Relaxed structures from a DFT study of CH3F adsorbed on Ru/Si-terminated CsCl-type RuSi(110)

They can include metastable forms and reference structures, such as a clean host or a free molecule. Learned potentials proposed many of the starting structures, and made any amorphous part.

A slab (CFH3Ru32Si32), relaxed in rev-vdW-DF2 with the first 32 atoms held:
69
Lattice="10.1525 0 0 -3.3842 9.5719 0 0 0 25" pbc="T T F"
Ru 0.846 1.196 6
Si 3.384 1.196 6
Ru 5.922 1.196 6
Si 8.46 1.196 6
Si 0 3.59 6
Ru 2.538 3.59 6
Si 5.076 3.59 6
Ru 7.614 3.59 6
Ru -0.846 5.982 6
Si 1.692 5.982 6
Ru 4.23 5.982 6
Si 6.768 5.982 6
Si -1.692 8.375 6
Ru 0.846 8.375 6
Si 3.384 8.375 6
Ru 5.922 8.375 6
Si 0 0 8.072
Ru 2.538 0 8.072
Si 5.076 0 8.072
Ru 7.614 0 8.072
Ru -0.846 2.393 8.072
Si 1.692 2.393 8.072
Ru 4.23 2.393 8.072
Si 6.768 2.393 8.072
Si -1.692 4.786 8.072
Ru 0.846 4.786 8.072
Si 3.384 4.786 8.072
Ru 5.922 4.786 8.072
Ru -2.538 7.179 8.072
Si 0 7.179 8.072
Ru 2.538 7.179 8.072
Si 5.076 7.179 8.072
Ru 0.849 1.194 10.089
Ru 5.919 1.196 10.091
Ru 2.54 3.59 10.091
Ru 7.612 3.591 10.088
Ru -0.846 5.984 10.091
Ru 4.218 5.99 10.098
Ru 0.858 8.367 10.098
Ru 5.923 8.373 10.09
Si 3.384 1.196 10.184
Si 8.461 1.198 10.177
Si 0 3.589 10.179
Si 5.077 3.589 10.184
Si 1.693 5.983 10.191
Si 6.77 5.981 10.183
Si -1.692 8.376 10.184
Si 3.382 8.374 10.191
Ru 7.621 0.01 12.123
Ru -0.846 2.392 12.121
Ru 4.229 2.394 12.128
Ru 0.839 4.777 12.125
Ru 5.918 4.788 12.125
Ru -2.538 7.179 12.127
Ru -0.84 9.568 12.126
Ru 2.54 7.178 12.155
Si 5.09 7.188 12.242
Si 0.007 0.005 12.28
Si 5.083 0.016 12.256
Si 1.689 2.384 12.277
Si 6.77 2.4 12.279
Si 3.38 4.772 12.257
Si 8.453 4.78 12.278
Si -0.012 7.17 12.256
F 2.452 7.158 14.865
H 3.756 8.667 15.313
H 4.387 6.986 15.5
C 3.522 7.647 15.649
H 3.194 7.639 16.695

A slab (CFH3Ru32Si32), relaxed in rev-vdW-DF2 with the first 32 atoms held:
69
Lattice="10.1525 0 0 -3.3842 9.5719 0 0 0 25" pbc="T T F"
Ru 0.846 1.196 6
Si 3.384 1.196 6
Ru 5.922 1.196 6
Si 8.46 1.196 6
Si 0 3.59 6
Ru 2.538 3.59 6
Si 5.076 3.59 6
Ru 7.614 3.59 6
Ru -0.846 5.982 6
Si 1.692 5.982 6
Ru 4.23 5.982 6
Si 6.768 5.982 6
Si -1.692 8.375 6
Ru 0.846 8.375 6
Si 3.384 8.375 6
Ru 5.922 8.375 6
Si 0 0 8.072
Ru 2.538 0 8.072
Si 5.076 0 8.072
Ru 7.614 0 8.072
Ru -0.846 2.393 8.072
Si 1.692 2.393 8.072
Ru 4.23 2.393 8.072
Si 6.768 2.393 8.072
Si -1.692 4.786 8.072
Ru 0.846 4.786 8.072
Si 3.384 4.786 8.072
Ru 5.922 4.786 8.072
Ru -2.538 7.179 8.072
Si 0 7.179 8.072
Ru 2.538 7.179 8.072
Si 5.076 7.179 8.072
Ru 0.846 1.198 10.091
Ru 5.91 1.205 10.098
Ru 2.55 3.581 10.098
Ru 7.615 3.587 10.09
Ru -0.843 5.98 10.089
Ru 4.227 5.982 10.091
Ru 0.848 8.376 10.091
Ru 5.92 8.377 10.088
Si 3.385 1.197 10.191
Si 8.462 1.195 10.183
Si 0 3.59 10.184
Si 5.074 3.588 10.191
Si 1.691 5.982 10.184
Si 6.769 5.984 10.177
Si -1.692 8.375 10.179
Si 3.384 8.375 10.184
Ru 7.61 0.003 12.125
Ru -0.846 2.393 12.127
Ru 0.852 4.782 12.126
Ru 5.929 4.797 12.123
Ru -2.538 7.178 12.121
Ru 2.537 7.18 12.128
Ru -0.853 9.563 12.125
Ru 4.232 2.393 12.155
Si 6.782 2.402 12.244
Si 1.68 2.383 12.256
Si -1.685 4.791 12.28
Si 3.391 4.802 12.254
Si -0.003 7.17 12.277
Si 5.079 7.186 12.279
Si 1.687 9.558 12.257
Si 6.761 9.566 12.278
F 4.141 2.37 14.863
H 5.279 4.011 15.298
H 6.075 2.407 15.52
C 5.146 2.978 15.649
H 4.808 2.954 16.692

A slab (CFH3Ru32Si32), relaxed in rev-vdW-DF2 with the first 32 atoms held:
69
Lattice="10.1525 0 0 -3.3842 9.5719 0 0 0 25" pbc="T T F"
Ru 0.846 1.196 6
Si 3.384 1.196 6
Ru 5.922 1.196 6
Si 8.46 1.196 6
Si 0 3.59 6
Ru 2.538 3.59 6
Si 5.076 3.59 6
Ru 7.614 3.59 6
Ru -0.846 5.982 6
Si 1.692 5.982 6
Ru 4.23 5.982 6
Si 6.768 5.982 6
Si -1.692 8.375 6
Ru 0.846 8.375 6
Si 3.384 8.375 6
Ru 5.922 8.375 6
Si 0 0 8.072
Ru 2.538 0 8.072
Si 5.076 0 8.072
Ru 7.614 0 8.072
Ru -0.846 2.393 8.072
Si 1.692 2.393 8.072
Ru 4.23 2.393 8.072
Si 6.768 2.393 8.072
Si -1.692 4.786 8.072
Ru 0.846 4.786 8.072
Si 3.384 4.786 8.072
Ru 5.922 4.786 8.072
Ru -2.538 7.179 8.072
Si 0 7.179 8.072
Ru 2.538 7.179 8.072
Si 5.076 7.179 8.072
Ru 0.843 1.198 10.089
Ru 5.924 1.197 10.091
Ru 2.539 3.591 10.091
Ru 7.602 3.598 10.098
Ru -0.845 5.979 10.091
Ru 4.242 5.974 10.098
Ru 0.848 8.374 10.088
Ru 5.919 8.375 10.09
Si 3.384 1.196 10.179
Si 8.461 1.197 10.184
Si 0.001 3.589 10.184
Si 5.077 3.591 10.192
Si 1.692 5.983 10.184
Si 6.768 5.98 10.191
Si -1.691 8.377 10.177
Si 3.383 8.376 10.183
Ru 2.537 -0.001 12.121
Ru 7.614 0 12.127
Ru 4.224 2.384 12.125
Ru 9.301 2.397 12.126
Ru 0.848 4.785 12.128
Ru -2.53 7.189 12.123
Ru 2.542 7.176 12.125
Ru 5.922 4.788 12.155
Si 5.081 7.194 12.245
Si 0.002 0.008 12.28
Si 1.685 2.387 12.277
Si 6.764 2.379 12.256
Si -1.679 4.797 12.254
Si 3.373 4.777 12.257
Si 0.006 7.184 12.279
Si 1.689 9.563 12.278
F 5.931 4.698 14.865
H 7.181 6.263 15.276
H 5.421 6.556 15.542
C 6.241 5.833 15.648
H 6.341 5.498 16.688

A slab (CFH3Ru32Si32), relaxed in rev-vdW-DF2 with the first 32 atoms held:
69
Lattice="10.1525 0 0 -3.3842 9.5719 0 0 0 25" pbc="T T F"
Ru 0.846 1.196 6
Si 3.384 1.196 6
Ru 5.922 1.196 6
Si 8.46 1.196 6
Si 0 3.59 6
Ru 2.538 3.59 6
Si 5.076 3.59 6
Ru 7.614 3.59 6
Ru -0.846 5.982 6
Si 1.692 5.982 6
Ru 4.23 5.982 6
Si 6.768 5.982 6
Si -1.692 8.375 6
Ru 0.846 8.375 6
Si 3.384 8.375 6
Ru 5.922 8.375 6
Si 0 0 8.072
Ru 2.538 0 8.072
Si 5.076 0 8.072
Ru 7.614 0 8.072
Ru -0.846 2.393 8.072
Si 1.692 2.393 8.072
Ru 4.23 2.393 8.072
Si 6.768 2.393 8.072
Si -1.692 4.786 8.072
Ru 0.846 4.786 8.072
Si 3.384 4.786 8.072
Ru 5.922 4.786 8.072
Ru -2.538 7.179 8.072
Si 0 7.179 8.072
Ru 2.538 7.179 8.072
Si 5.076 7.179 8.072
Ru 0.834 1.205 10.098
Ru 5.923 1.198 10.091
Ru 2.539 3.587 10.09
Ru 7.626 3.581 10.098
Ru -0.85 5.982 10.091
Ru 4.233 5.98 10.089
Ru 0.844 8.377 10.088
Ru 5.924 8.376 10.091
Si 3.385 1.195 10.183
Si 8.461 1.198 10.192
Si -0.002 3.588 10.191
Si 5.077 3.59 10.184
Si 1.693 5.984 10.177
Si 6.768 5.982 10.184
Si -1.692 8.376 10.184
Si 3.384 8.375 10.179
Ru 2.534 0.003 12.125
Ru 4.231 2.393 12.127
Ru 0.853 4.797 12.123
Ru 5.928 4.782 12.126
Ru -2.539 7.181 12.128
Ru 2.538 7.178 12.121
Ru 4.224 9.563 12.125
Ru -0.844 2.393 12.155
Si 1.706 2.402 12.243
Si 6.757 2.384 12.256
Si -1.686 4.803 12.255
Si 3.391 4.791 12.28
Si 0.002 7.186 12.279
Si 5.073 7.17 12.277
Si 1.685 9.566 12.278
Si 6.763 9.558 12.257
F 9.225 2.377 14.862
H 0.232 4.007 15.282
H 1.004 2.394 15.527
C 0.083 2.98 15.645
H -0.26 2.973 16.687

A slab (CFH3Ru32Si32), relaxed in rev-vdW-DF2 with the first 32 atoms held:
69
Lattice="10.1525 0 0 -3.3842 9.5719 0 0 0 25" pbc="T T F"
Ru 0.846 1.196 6
Si 3.384 1.196 6
Ru 5.922 1.196 6
Si 8.46 1.196 6
Si 0 3.59 6
Ru 2.538 3.59 6
Si 5.076 3.59 6
Ru 7.614 3.59 6
Ru -0.846 5.982 6
Si 1.692 5.982 6
Ru 4.23 5.982 6
Si 6.768 5.982 6
Si -1.692 8.375 6
Ru 0.846 8.375 6
Si 3.384 8.375 6
Ru 5.922 8.375 6
Si 0 0 8.072
Ru 2.538 0 8.072
Si 5.076 0 8.072
Ru 7.614 0 8.072
Ru -0.846 2.393 8.072
Si 1.692 2.393 8.072
Ru 4.23 2.393 8.072
Si 6.768 2.393 8.072
Si -1.692 4.786 8.072
Ru 0.846 4.786 8.072
Si 3.384 4.786 8.072
Ru 5.922 4.786 8.072
Ru -2.538 7.179 8.072
Si 0 7.179 8.072
Ru 2.538 7.179 8.072
Si 5.076 7.179 8.072
Ru 0.847 1.198 10.091
Ru 5.91 1.205 10.098
Ru 2.55 3.581 10.098
Ru 7.616 3.586 10.091
Ru -0.844 5.981 10.088
Ru 4.228 5.982 10.09
Ru 0.848 8.376 10.091
Ru 5.919 8.377 10.089
Si 3.385 1.197 10.192
Si 8.461 1.196 10.184
Si 0 3.59 10.184
Si 5.076 3.587 10.191
Si 1.691 5.983 10.183
Si 6.769 5.984 10.177
Si -1.692 8.375 10.179
Si 3.385 8.376 10.184
Ru 7.609 0.004 12.126
Ru -0.844 2.393 12.128
Ru 0.85 4.783 12.125
Ru 5.93 4.796 12.123
Ru 2.538 7.179 12.128
Ru 7.614 7.178 12.121
Ru -0.852 9.563 12.125
Ru 4.229 2.395 12.155
Si 3.388 4.802 12.245
Si 1.681 2.384 12.257
Si 6.782 2.404 12.254
Si -1.686 4.791 12.279
Si -0.003 7.17 12.278
Si 5.079 7.187 12.28
Si 1.687 9.558 12.256
Si 6.761 9.566 12.278
F 4.231 2.314 14.864
H 5.48 3.881 15.266
C 4.544 3.448 15.646
H 3.721 4.169 15.551
H 4.657 3.111 16.684
